Relaxed point defects in Ho6As5Br (C2/m)

Each is one defect in a periodic cell, named by the atoms that it adds and removes. Nearby atoms may have rearranged, and its site needn't be the most stable one. Unless it was free, the lattice is the bulk crystal's, which may come from another functional.

One Br vacancy (As20Br3Ho24), relaxed in r2SCAN:
47
Lattice="5.8998 6.1247 -6.6692 -5.8998 6.1247 6.6692 2.3815 -24.4989 13.3344" pbc="T T T"
As 4.723 4.074 -3.335
Ho 5.935 -2.086 -1.656
Ho 2.428 3.962 -1.601
As 3.541 -1.97 0.002
As 3.541 1.97 0.002
As 0.004 4.154 -0.003
As 0.004 8.095 -0.003
Ho 4.653 -3.969 1.593
Ho 1.117 -2.162 1.6
Ho 1.117 2.162 1.6
Ho 1.223 6.125 1.672
As 5.913 -10.196 3.332
As 2.379 -4.076 3.342
Br 2.358 0 3.34
As -1.177 2.051 3.334
Ho 0.035 -4.039 5.013
Ho -3.578 6.125 4.996
Ho 3.621 -10.09 5.073
Ho 3.445 -6.125 5.08
Ho -0.152 0 5.073
Ho -3.472 2.162 5.069
As 1.169 -10.249 6.637
As 1.169 -2 6.637
As -5.851 6.125 6.64
As 4.73 -12.249 6.662
As 1.197 -6.125 6.671
As -2.403 0 6.697
Ho 6.079 -18.374 8.26
Ho 2.482 -12.249 8.253
Ho 2.306 -8.284 8.26
Ho -1.041 -6.125 8.27
Ho -1.247 -2.156 8.263
Br 3.569 -18.374 9.993
As 3.548 -14.298 9.991
Br 0.013 -12.249 10.001
As 0.013 -8.178 10.001
As -3.521 -2.049 10.011
Ho 1.068 -18.374 11.733
Ho 1.274 -14.405 11.74
Ho 1.274 -10.094 11.74
Ho -2.279 -8.284 11.742
As -1.142 -14.25 13.366
As -1.142 -10.249 13.366
Ho -3.594 -10.09 14.929
Ho -0.008 -20.46 14.989
Ho -0.008 -16.289 14.989
As -2.352 -16.326 16.661
